Relaxed structures from a DFT study of a neutral N atom on Si's site in H-covered Si(001)-2×1

They can include metastable forms, forms that only their symmetry keeps from distorting, and reference structures, such as a clean host or a free molecule. Many lattices were held, and may come from another functional. Learned potentials proposed many of the starting structures, and made any amorphous part.

A slab (48 H, 1 N and 223 Si atoms, net moment 1 μB), relaxed in r2SCAN+rVV10 with the first 64 atoms held:
272
Lattice="15.3748 0 0 0 15.3748 0 0 0 32.5" pbc="T T F"
H 1.133 1.922 6
H 2.711 1.922 6
H 4.977 1.922 6
H 6.554 1.922 6
H 8.82 1.922 6
H 10.398 1.922 6
H 12.664 1.922 6
H 14.242 1.922 6
H 1.133 5.766 6
H 2.711 5.766 6
H 4.977 5.766 6
H 6.554 5.766 6
H 8.82 5.766 6
H 10.398 5.766 6
H 12.664 5.766 6
H 14.242 5.766 6
H 1.133 9.609 6
H 2.711 9.609 6
H 4.977 9.609 6
H 6.554 9.609 6
H 8.82 9.609 6
H 10.398 9.609 6
H 12.664 9.609 6
H 14.242 9.609 6
H 1.133 13.453 6
H 2.711 13.453 6
H 4.977 13.453 6
H 6.554 13.453 6
H 8.82 13.453 6
H 10.398 13.453 6
H 12.664 13.453 6
H 14.242 13.453 6
Si 0 1.922 6.968
Si 3.844 1.922 6.968
Si 7.687 1.922 6.968
Si 11.531 1.922 6.968
Si 0 5.766 6.968
Si 3.844 5.766 6.968
Si 7.687 5.766 6.968
Si 11.531 5.766 6.968
Si 0 9.609 6.968
Si 3.844 9.609 6.968
Si 7.687 9.609 6.968
Si 11.531 9.609 6.968
Si 0 13.453 6.968
Si 3.844 13.453 6.968
Si 7.687 13.453 6.968
Si 11.531 13.453 6.968
Si 0 0 8.327
Si 3.844 0 8.327
Si 7.687 0 8.327
Si 11.531 0 8.327
Si 0 3.844 8.327
Si 3.844 3.844 8.327
Si 7.687 3.844 8.327
Si 11.531 3.844 8.327
Si 0 7.687 8.327
Si 3.844 7.687 8.327
Si 7.687 7.687 8.327
Si 11.531 7.687 8.327
Si 0 11.531 8.327
Si 3.844 11.531 8.327
Si 7.687 11.531 8.327
Si 11.531 11.531 8.327
Si 5.764 -0.001 9.685
Si 1.922 3.847 9.682
Si 5.765 3.845 9.685
Si 9.609 3.845 9.677
Si 13.454 3.845 9.685
Si 1.922 7.69 9.682
Si 5.765 7.689 9.685
Si 9.609 7.689 9.677
Si 13.453 7.689 9.685
Si 1.922 11.528 9.68
Si 5.765 11.53 9.684
Si 9.609 11.53 9.677
Si 13.453 11.53 9.684
Si 1.922 15.368 9.69
Si 9.609 15.372 9.679
Si 13.455 15.373 9.685
Si 1.922 1.925 11.037
Si 5.761 1.922 11.041
Si 9.609 1.922 11.028
Si 13.457 1.922 11.041
Si 1.922 5.77 11.039
Si 5.764 5.768 11.043
Si 9.609 5.767 11.03
Si 13.454 5.768 11.043
Si 1.922 9.611 11.04
Si 5.765 9.61 11.044
Si 9.609 9.61 11.03
Si 13.453 9.61 11.044
Si 1.922 13.438 11.048
Si 9.609 13.449 11.033
Si 5.763 13.45 11.043
Si 13.455 13.45 11.043
Si 0.006 1.927 12.399
Si 3.838 1.928 12.4
Si 7.691 1.92 12.386
Si 11.527 1.92 12.385
Si 0.003 5.772 12.401
Si 3.84 5.773 12.401
Si 7.694 5.768 12.39
Si 11.524 5.768 12.39
Si 0.003 9.611 12.4
Si 3.84 9.611 12.4
Si 7.695 9.609 12.393
Si 11.523 9.61 12.393
Si -0.001 13.436 12.409
Si 3.844 13.436 12.409
Si 7.691 13.448 12.391
Si 11.527 13.448 12.391
Si 7.693 3.841 13.739
Si 11.524 3.841 13.739
Si 7.699 7.689 13.75
Si 11.517 7.689 13.75
Si 0.012 15.371 13.745
Si 3.831 15.372 13.745
Si 7.696 15.373 13.742
Si 11.521 15.373 13.741
Si 0.005 3.853 13.76
Si 3.837 3.854 13.76
Si 0.003 7.695 13.762
Si 3.839 7.695 13.762
Si 3.852 11.514 13.784
Si 7.696 11.529 13.753
Si 11.522 11.529 13.753
Si 15.365 11.513 13.783
Si 1.921 0.001 15.125
Si 9.609 3.829 15.104
Si 1.921 3.857 15.135
Si 5.775 3.855 15.093
Si 13.442 3.855 15.093
Si 1.921 7.698 15.132
Si 5.776 7.694 15.097
Si 9.608 7.685 15.129
Si 13.44 7.694 15.097
Si 1.921 11.531 15.138
Si 5.795 11.499 15.133
Si 9.609 11.538 15.122
Si 13.422 11.499 15.133
Si 5.763 15.369 15.073
Si 9.609 15.37 15.117
Si 13.454 15.369 15.073
Si 5.759 1.918 16.415
Si 13.456 1.918 16.415
Si 5.779 5.783 16.447
Si 13.437 5.783 16.447
Si 5.768 13.454 16.432
Si 13.447 13.454 16.432
Si 1.921 1.926 16.486
Si 9.608 1.915 16.479
Si 9.608 5.742 16.467
Si 1.92 5.784 16.502
Si 1.92 9.614 16.504
Si 5.825 9.569 16.511
Si 9.607 9.621 16.483
Si 13.391 9.569 16.512
Si 1.921 13.457 16.496
Si 9.608 13.456 16.491
Si 3.875 1.929 17.808
Si 7.646 1.907 17.794
Si 11.57 1.906 17.794
Si 15.341 1.93 17.808
Si 3.883 5.786 17.819
Si 7.684 5.77 17.824
Si 11.532 5.77 17.824
Si 15.332 5.786 17.819
Si 3.885 9.618 17.825
Si 15.33 9.618 17.825
Si 3.878 13.461 17.817
Si 7.654 13.453 17.817
Si 11.561 13.453 17.817
Si 15.337 13.461 17.817
Si 7.752 9.552 17.921
Si 11.463 9.552 17.92
Si 7.633 3.827 19.137
Si 11.581 3.828 19.136
Si 3.89 0.012 19.169
Si 7.637 0.005 19.17
Si 11.577 0.004 19.169
Si 15.325 0.012 19.169
Si 3.888 3.855 19.159
Si 15.327 3.855 19.16
Si 3.949 7.707 19.177
Si 15.265 7.707 19.177
Si 3.896 11.544 19.178
Si 7.65 11.541 19.184
Si 11.564 11.54 19.184
Si 15.318 11.544 19.179
Si 7.987 7.596 19.298
Si 11.227 7.597 19.299
N 9.607 7.282 20.109
Si 1.92 0.012 20.425
Si 9.607 0.068 20.421
Si 1.92 3.857 20.42
Si 9.607 3.888 20.371
Si 1.92 7.698 20.419
Si 1.92 11.544 20.427
Si 9.607 11.631 20.442
Si 5.762 0.021 20.621
Si 13.452 0.021 20.621
Si 5.763 3.865 20.6
Si 13.45 3.865 20.599
Si 5.906 7.715 20.603
Si 13.307 7.715 20.603
Si 5.771 11.555 20.631
Si 13.442 11.555 20.631
Si 9.607 5.994 21.388
Si 1.92 1.936 21.74
Si 9.607 1.996 21.727
Si 1.92 5.78 21.74
Si 1.919 9.618 21.738
Si 1.919 13.467 21.745
Si 9.607 9.774 21.791
Si 9.607 13.545 21.765
Si 5.756 1.953 22.002
Si 13.456 1.952 22.001
Si 5.747 5.805 21.97
Si 13.465 5.805 21.97
Si 5.782 9.631 22.015
Si 13.43 9.631 22.015
Si 5.766 13.483 22.025
Si 13.445 13.484 22.025
Si 7.854 5.917 23.004
Si 11.359 5.917 23.005
Si 0.109 1.941 23.239
Si 3.728 1.941 23.24
Si 7.791 1.999 23.217
Si 11.422 1.998 23.218
Si 0.104 5.788 23.234
Si 3.734 5.788 23.236
Si 0.103 9.619 23.228
Si 3.734 9.619 23.23
Si 0.109 13.47 23.245
Si 3.728 13.47 23.246
Si 7.793 9.696 23.263
Si 11.42 9.696 23.266
Si 7.797 13.528 23.26
Si 11.415 13.528 23.262
Si 8.416 4.007 24.27
Si 10.797 4.007 24.27
Si 8.407 7.735 24.39
Si 10.803 7.735 24.391
Si 0.715 0.02 24.46
Si 3.12 0.019 24.461
Si 8.401 0.094 24.465
Si 10.808 0.094 24.466
Si 0.713 3.866 24.452
Si 3.121 3.866 24.453
Si 0.714 7.705 24.455
Si 3.119 7.706 24.455
Si 0.713 11.54 24.451
Si 3.121 11.54 24.452
Si 8.403 11.613 24.493
Si 10.807 11.612 24.494
H 7.863 4.18 25.646
H 11.35 4.18 25.647
H 0.18 3.867 25.846
H 3.654 3.867 25.847
H 7.844 7.603 25.765
H 11.366 7.603 25.767
H 0.178 7.704 25.848
H 3.655 7.704 25.848
H 0.18 11.531 25.845
H 3.654 11.532 25.846
H 0.179 0.023 25.853
H 3.656 0.023 25.854
H 7.867 0.103 25.858
H 11.342 0.103 25.86
H 7.864 11.64 25.888
H 11.345 11.641 25.889

A slab (48 H, 1 N and 223 Si atoms, net moment 1 μB), relaxed in r2SCAN+rVV10 with the first 64 atoms held:
272
Lattice="15.3748 0 0 0 15.3748 0 0 0 32.5" pbc="T T F"
H 1.133 1.922 6
H 2.711 1.922 6
H 4.977 1.922 6
H 6.554 1.922 6
H 8.82 1.922 6
H 10.398 1.922 6
H 12.664 1.922 6
H 14.242 1.922 6
H 1.133 5.766 6
H 2.711 5.766 6
H 4.977 5.766 6
H 6.554 5.766 6
H 8.82 5.766 6
H 10.398 5.766 6
H 12.664 5.766 6
H 14.242 5.766 6
H 1.133 9.609 6
H 2.711 9.609 6
H 4.977 9.609 6
H 6.554 9.609 6
H 8.82 9.609 6
H 10.398 9.609 6
H 12.664 9.609 6
H 14.242 9.609 6
H 1.133 13.453 6
H 2.711 13.453 6
H 4.977 13.453 6
H 6.554 13.453 6
H 8.82 13.453 6
H 10.398 13.453 6
H 12.664 13.453 6
H 14.242 13.453 6
Si 0 1.922 6.968
Si 3.844 1.922 6.968
Si 7.687 1.922 6.968
Si 11.531 1.922 6.968
Si 0 5.766 6.968
Si 3.844 5.766 6.968
Si 7.687 5.766 6.968
Si 11.531 5.766 6.968
Si 0 9.609 6.968
Si 3.844 9.609 6.968
Si 7.687 9.609 6.968
Si 11.531 9.609 6.968
Si 0 13.453 6.968
Si 3.844 13.453 6.968
Si 7.687 13.453 6.968
Si 11.531 13.453 6.968
Si 0 0 8.327
Si 3.844 0 8.327
Si 7.687 0 8.327
Si 11.531 0 8.327
Si 0 3.844 8.327
Si 3.844 3.844 8.327
Si 7.687 3.844 8.327
Si 11.531 3.844 8.327
Si 0 7.687 8.327
Si 3.844 7.687 8.327
Si 7.687 7.687 8.327
Si 11.531 7.687 8.327
Si 0 11.531 8.327
Si 3.844 11.531 8.327
Si 7.687 11.531 8.327
Si 11.531 11.531 8.327
Si 1.926 0.008 9.684
Si 5.764 0.003 9.684
Si 9.61 0.003 9.677
Si 13.449 0.007 9.689
Si 1.924 3.846 9.68
Si 5.766 3.845 9.684
Si 9.609 3.845 9.677
Si 13.451 3.845 9.686
Si 1.924 7.685 9.68
Si 5.766 7.686 9.684
Si 9.609 7.686 9.677
Si 13.451 7.686 9.686
Si 1.926 11.522 9.685
Si 5.764 11.528 9.684
Si 9.61 11.529 9.677
Si 13.449 11.525 9.689
Si 1.935 1.935 11.047
Si 5.765 1.926 11.043
Si 9.609 1.925 11.03
Si 1.928 5.765 11.035
Si 5.769 5.765 11.043
Si 9.607 5.766 11.029
Si 13.448 5.765 11.045
Si 1.934 9.596 11.047
Si 5.765 9.605 11.043
Si 9.609 9.606 11.03
Si 1.922 13.453 11.025
Si 5.765 13.453 11.036
Si 9.61 13.453 11.024
Si 13.451 13.453 11.038
Si 13.442 1.933 11.055
Si 13.441 9.599 11.055
Si 0.007 1.928 12.391
Si 3.857 1.947 12.42
Si 7.695 1.923 12.387
Si 11.505 1.943 12.414
Si 0.007 5.765 12.386
Si 3.846 5.765 12.4
Si 7.696 5.765 12.394
Si 11.516 5.765 12.397
Si 0.006 9.603 12.391
Si 3.857 9.583 12.42
Si 7.694 9.608 12.387
Si 11.505 9.588 12.414
Si 0.006 13.453 12.384
Si 3.836 13.453 12.383
Si 7.694 13.453 12.381
Si 11.522 13.453 12.386
Si 0.009 0.001 13.738
Si 3.833 0.002 13.739
Si 11.515 0.002 13.741
Si 0.01 3.849 13.746
Si 7.699 3.841 13.747
Si 0.01 7.681 13.746
Si 7.698 7.689 13.747
Si 0.009 11.529 13.738
Si 3.832 11.529 13.739
Si 7.698 11.532 13.735
Si 11.515 11.529 13.74
Si 7.698 15.373 13.735
Si 3.874 3.88 13.798
Si 11.486 3.874 13.787
Si 3.873 7.65 13.798
Si 11.486 7.657 13.787
Si 1.92 0.001 15.115
Si 5.766 -0.001 15.064
Si 9.605 0 15.117
Si 13.45 0.002 15.068
Si 1.927 3.849 15.121
Si 13.445 3.85 15.075
Si 1.927 7.681 15.122
Si 13.445 7.681 15.075
Si 1.92 11.53 15.114
Si 5.766 11.532 15.064
Si 9.604 11.531 15.116
Si 13.449 11.529 15.067
Si 5.828 3.897 15.155
Si 9.555 3.889 15.186
Si 5.828 7.633 15.155
Si 9.555 7.642 15.185
Si 5.769 1.921 16.405
Si 13.447 1.924 16.412
Si 13.405 5.765 16.42
Si 5.769 9.609 16.404
Si 13.447 9.607 16.412
Si 5.762 13.452 16.406
Si 13.448 13.452 16.409
Si 1.921 1.923 16.478
Si 9.601 1.924 16.477
Si 1.957 5.765 16.481
Si 1.92 9.608 16.478
Si 9.601 9.607 16.475
Si 1.918 13.452 16.475
Si 9.604 13.453 16.478
Si 6.027 5.764 16.624
Si 9.362 5.765 16.648
Si 3.88 1.927 17.793
Si 11.56 1.928 17.799
Si 15.336 1.923 17.796
Si 7.648 2.016 17.786
Si 3.961 5.764 17.796
N 7.644 5.764 17.794
Si 11.472 5.765 17.797
Si 15.333 5.765 17.791
Si 7.648 9.513 17.785
Si 3.88 9.603 17.792
Si 11.559 9.602 17.798
Si 15.336 9.607 17.796
Si 3.875 13.452 17.792
Si 7.646 13.452 17.79
Si 11.562 13.452 17.796
Si 15.336 13.452 17.794
Si 7.636 4.109 18.945
Si 7.636 7.421 18.944
Si 3.89 0.002 19.142
Si 7.633 0.043 19.129
Si 11.579 0.001 19.148
Si 15.322 -0.001 19.148
Si 15.319 3.848 19.145
Si 3.885 3.852 19.143
Si 3.885 7.677 19.143
Si 15.319 7.682 19.145
Si 3.89 11.527 19.141
Si 7.632 11.486 19.129
Si 11.578 11.528 19.148
Si 15.322 11.531 19.148
Si 11.577 3.853 19.151
Si 11.577 7.677 19.151
Si 9.555 3.907 20.311
Si 9.555 7.623 20.311
Si 1.92 0 20.396
Si 9.597 0.005 20.383
Si 1.914 3.849 20.394
Si 1.914 7.68 20.394
Si 1.92 11.528 20.396
Si 9.596 11.524 20.382
Si 5.809 3.908 20.506
Si 5.809 7.622 20.506
Si 5.769 0.008 20.582
Si 13.452 -0.001 20.603
Si 13.452 3.85 20.6
Si 13.452 7.68 20.6
Si 5.768 11.522 20.582
Si 13.451 11.531 20.602
Si 9.555 1.964 21.642
Si 9.555 9.565 21.642
Si 1.912 1.927 21.706
Si 1.914 5.765 21.719
Si 9.608 5.765 21.706
Si 1.912 9.602 21.706
Si 1.924 13.452 21.712
Si 9.597 13.452 21.699
Si 5.788 1.964 21.92
Si 5.787 9.565 21.919
Si 13.449 1.927 21.986
Si 5.757 5.765 21.971
Si 13.453 5.765 22
Si 13.448 9.604 21.986
Si 5.769 13.452 21.969
Si 13.457 13.452 21.998
Si 11.38 1.949 23.148
Si 11.379 9.582 23.148
Si 0.111 1.925 23.218
Si 3.748 1.945 23.167
Si 7.787 1.937 23.182
Si 0.113 5.765 23.227
Si 3.73 5.764 23.207
Si 7.791 5.765 23.197
Si 11.412 5.765 23.213
Si 0.111 9.605 23.218
Si 3.748 9.584 23.167
Si 7.787 9.593 23.182
Si 0.125 13.452 23.224
Si 3.743 13.452 23.198
Si 7.791 13.452 23.201
Si 11.408 13.452 23.202
Si 0.748 0.007 24.427
Si 3.157 0.017 24.399
Si 8.389 0.012 24.399
Si 10.79 0.023 24.38
Si 0.728 3.842 24.438
Si 3.133 3.84 24.421
Si 8.393 3.846 24.418
Si 10.796 3.841 24.416
Si 0.727 7.688 24.438
Si 3.132 7.689 24.421
Si 8.393 7.683 24.418
Si 10.795 7.689 24.417
Si 0.749 11.523 24.428
Si 3.158 11.512 24.398
Si 8.389 11.517 24.399
Si 10.789 11.507 24.38
H 0.236 0.008 25.83
H 3.703 0.031 25.788
H 7.859 0.032 25.794
H 11.338 0.072 25.768
H 0.201 3.837 25.835
H 3.681 3.828 25.81
H 7.851 3.838 25.808
H 11.343 3.813 25.805
H 0.201 7.692 25.835
H 3.68 7.701 25.809
H 7.85 7.691 25.808
H 11.342 7.717 25.805
H 0.237 11.52 25.83
H 3.704 11.498 25.788
H 7.859 11.497 25.794
H 11.337 11.458 25.768

A slab (48 H, 1 N and 223 Si atoms, net moment 1 μB), relaxed in r2SCAN+rVV10 with the first 64 atoms held:
272
Lattice="15.3748 0 0 0 15.3748 0 0 0 32.5" pbc="T T F"
H 1.133 1.922 6
H 2.711 1.922 6
H 4.977 1.922 6
H 6.554 1.922 6
H 8.82 1.922 6
H 10.398 1.922 6
H 12.664 1.922 6
H 14.242 1.922 6
H 1.133 5.766 6
H 2.711 5.766 6
H 4.977 5.766 6
H 6.554 5.766 6
H 8.82 5.766 6
H 10.398 5.766 6
H 12.664 5.766 6
H 14.242 5.766 6
H 1.133 9.609 6
H 2.711 9.609 6
H 4.977 9.609 6
H 6.554 9.609 6
H 8.82 9.609 6
H 10.398 9.609 6
H 12.664 9.609 6
H 14.242 9.609 6
H 1.133 13.453 6
H 2.711 13.453 6
H 4.977 13.453 6
H 6.554 13.453 6
H 8.82 13.453 6
H 10.398 13.453 6
H 12.664 13.453 6
H 14.242 13.453 6
Si 0 1.922 6.968
Si 3.844 1.922 6.968
Si 7.687 1.922 6.968
Si 11.531 1.922 6.968
Si 0 5.766 6.968
Si 3.844 5.766 6.968
Si 7.687 5.766 6.968
Si 11.531 5.766 6.968
Si 0 9.609 6.968
Si 3.844 9.609 6.968
Si 7.687 9.609 6.968
Si 11.531 9.609 6.968
Si 0 13.453 6.968
Si 3.844 13.453 6.968
Si 7.687 13.453 6.968
Si 11.531 13.453 6.968
Si 0 0 8.327
Si 3.844 0 8.327
Si 7.687 0 8.327
Si 11.531 0 8.327
Si 0 3.844 8.327
Si 3.844 3.844 8.327
Si 7.687 3.844 8.327
Si 11.531 3.844 8.327
Si 0 7.687 8.327
Si 3.844 7.687 8.327
Si 7.687 7.687 8.327
Si 11.531 7.687 8.327
Si 0 11.531 8.327
Si 3.844 11.531 8.327
Si 7.687 11.531 8.327
Si 11.531 11.531 8.327
Si 1.923 0.007 9.682
Si 13.452 0.005 9.687
Si 5.765 3.846 9.683
Si 9.61 3.846 9.676
Si 13.451 3.85 9.687
Si 1.924 3.851 9.682
Si 1.923 7.69 9.681
Si 5.765 7.688 9.684
Si 9.609 7.688 9.677
Si 13.451 7.689 9.687
Si 1.926 11.52 9.688
Si 5.763 11.528 9.684
Si 9.611 11.528 9.677
Si 13.448 11.521 9.693
Si 5.763 15.373 9.68
Si 9.611 15.373 9.674
Si 1.925 1.934 11.038
Si 5.762 1.921 11.033
Si 9.612 1.921 11.021
Si 13.452 1.931 11.047
Si 1.927 5.774 11.039
Si 5.768 5.768 11.042
Si 9.609 5.767 11.028
Si 13.449 5.773 11.049
Si 5.764 9.607 11.044
Si 9.61 9.607 11.032
Si 1.92 13.453 11.025
Si 5.763 13.451 11.036
Si 9.609 13.451 11.024
Si 13.453 13.452 11.037
Si 1.938 9.595 11.058
Si 13.437 9.596 11.067
Si 0.007 1.94 12.397
Si 3.845 1.935 12.4
Si 7.693 1.911 12.369
Si 11.518 1.932 12.394
Si 0.007 5.778 12.393
Si 3.847 5.774 12.403
Si 7.696 5.765 12.39
Si 11.515 5.773 12.4
Si 0.006 9.61 12.399
Si 3.865 9.579 12.436
Si 7.694 9.614 12.385
Si 11.496 9.581 12.432
Si 11.524 13.449 12.383
Si 0.006 13.46 12.387
Si 3.834 13.45 12.383
Si 7.693 13.45 12.381
Si 0.01 0.011 13.74
Si 3.827 0.001 13.734
Si 11.522 0 13.732
Si 7.698 3.825 13.719
Si 7.7 7.696 13.74
Si 0.008 11.539 13.745
Si 3.833 11.532 13.745
Si 7.696 11.534 13.74
Si 11.512 11.532 13.746
Si 7.697 15.371 13.731
Si 0.012 3.867 13.758
Si 3.848 3.864 13.763
Si 11.511 3.858 13.754
Si 3.893 7.648 13.826
Si 0.01 7.691 13.759
Si 11.464 7.652 13.818
Si 1.92 0.016 15.117
Si 13.45 0.018 15.07
Si 9.584 3.839 15.12
Si 1.933 3.87 15.13
Si 5.797 3.855 15.087
Si 13.443 3.871 15.081
Si 1.935 7.699 15.132
Si 13.438 7.7 15.086
Si 1.92 11.544 15.122
Si 5.765 11.53 15.072
Si 9.602 11.528 15.124
Si 13.447 11.546 15.074
Si 5.76 15.365 15.057
Si 9.612 15.363 15.103
Si 5.865 7.621 15.187
Si 9.516 7.626 15.223
Si 5.764 1.914 16.391
Si 13.447 1.944 16.414
Si 13.379 5.791 16.434
Si 5.775 9.617 16.429
Si 13.443 9.63 16.424
Si 5.762 13.457 16.413
Si 13.449 13.473 16.416
Si 1.922 1.941 16.481
Si 9.607 1.909 16.459
Si 1.991 5.791 16.498
Si 1.923 9.627 16.491
Si 9.59 9.615 16.5
Si 1.919 13.471 16.482
Si 9.605 13.457 16.482
Si 6.106 5.666 16.571
Si 9.285 5.656 16.602
N 7.683 5.342 17.467
Si 3.883 1.952 17.791
Si 7.65 1.975 17.767
Si 11.556 1.952 17.795
Si 15.337 1.952 17.798
Si 4.031 5.796 17.807
Si 11.413 5.785 17.804
Si 15.336 5.801 17.796
Si 3.882 9.637 17.809
Si 11.554 9.637 17.812
Si 15.335 9.638 17.807
Si 7.645 9.69 17.824
Si 3.876 13.48 17.801
Si 7.647 13.512 17.798
Si 11.561 13.48 17.803
Si 15.335 13.479 17.803
Si 7.662 4.092 18.814
Si 3.888 0.035 19.149
Si 7.63 0.066 19.144
Si 3.888 3.885 19.141
Si 15.322 3.884 19.145
Si 11.572 0.035 19.151
Si 15.319 0.031 19.152
Si 11.579 3.88 19.152
Si 3.907 7.72 19.166
Si 11.551 7.714 19.159
Si 15.318 7.719 19.161
Si 3.89 11.564 19.161
Si 7.634 11.61 19.176
Si 11.575 11.566 19.166
Si 15.32 11.562 19.164
Si 7.612 7.866 19.254
Si 9.541 3.982 20.275
Si 1.916 0.039 20.402
Si 9.595 0.063 20.394
Si 1.917 3.895 20.392
Si 1.921 7.726 20.405
Si 9.6 7.766 20.432
Si 1.919 11.57 20.414
Si 9.606 11.597 20.423
Si 5.837 3.991 20.458
Si 13.445 0.046 20.603
Si 5.763 0.064 20.595
Si 13.454 3.895 20.598
Si 13.436 7.726 20.606
Si 5.746 7.785 20.65
Si 5.758 11.596 20.621
Si 13.448 11.576 20.62
Si 9.538 2.043 21.623
Si 1.906 1.974 21.701
Si 1.913 5.809 21.722
Si 9.59 5.827 21.705
Si 1.923 9.651 21.732
Si 1.919 13.497 21.728
Si 9.603 13.526 21.733
Si 9.602 9.687 21.755
Si 5.795 2.047 21.894
Si 13.443 1.977 21.983
Si 5.764 5.829 21.973
Si 13.445 5.811 22.002
Si 5.75 9.697 22.043
Si 13.442 9.652 22.008
Si 5.758 13.522 22.003
Si 13.449 13.51 22.007
Si 3.751 2.013 23.148
Si 11.365 2.022 23.129
Si 0.104 1.98 23.214
Si 7.782 2.005 23.175
Si 0.107 5.814 23.227
Si 3.731 5.819 23.208
Si 7.787 5.829 23.211
Si 11.4 5.823 23.208
Si 0.108 9.656 23.228
Si 0.112 13.514 23.231
Si 3.727 13.51 23.229
Si 7.79 13.517 23.229
Si 11.413 13.528 23.232
Si 3.715 9.678 23.257
Si 7.792 9.681 23.253
Si 11.417 9.68 23.252
Si 0.748 0.07 24.429
Si 3.158 0.093 24.396
Si 8.385 0.089 24.402
Si 10.786 0.11 24.383
Si 0.724 3.892 24.437
Si 3.129 3.895 24.417
Si 8.389 3.906 24.422
Si 10.79 3.903 24.417
Si 0.717 7.734 24.446
Si 3.123 7.734 24.445
Si 8.394 7.742 24.445
Si 10.799 7.741 24.439
Si 0.698 11.587 24.449
Si 3.1 11.601 24.466
Si 8.405 11.606 24.465
Si 10.811 11.61 24.464
H 0.239 0.076 25.832
H 3.701 0.119 25.787
H 7.857 0.127 25.798
H 11.337 0.189 25.769
H 0.198 3.883 25.834
H 3.678 3.869 25.805
H 7.844 3.886 25.812
H 11.346 3.86 25.801
H 0.184 7.728 25.84
H 3.658 7.712 25.838
H 7.863 7.718 25.839
H 11.335 7.709 25.832
H 0.149 11.581 25.837
H 3.633 11.604 25.86
H 7.87 11.616 25.858
H 11.347 11.622 25.857
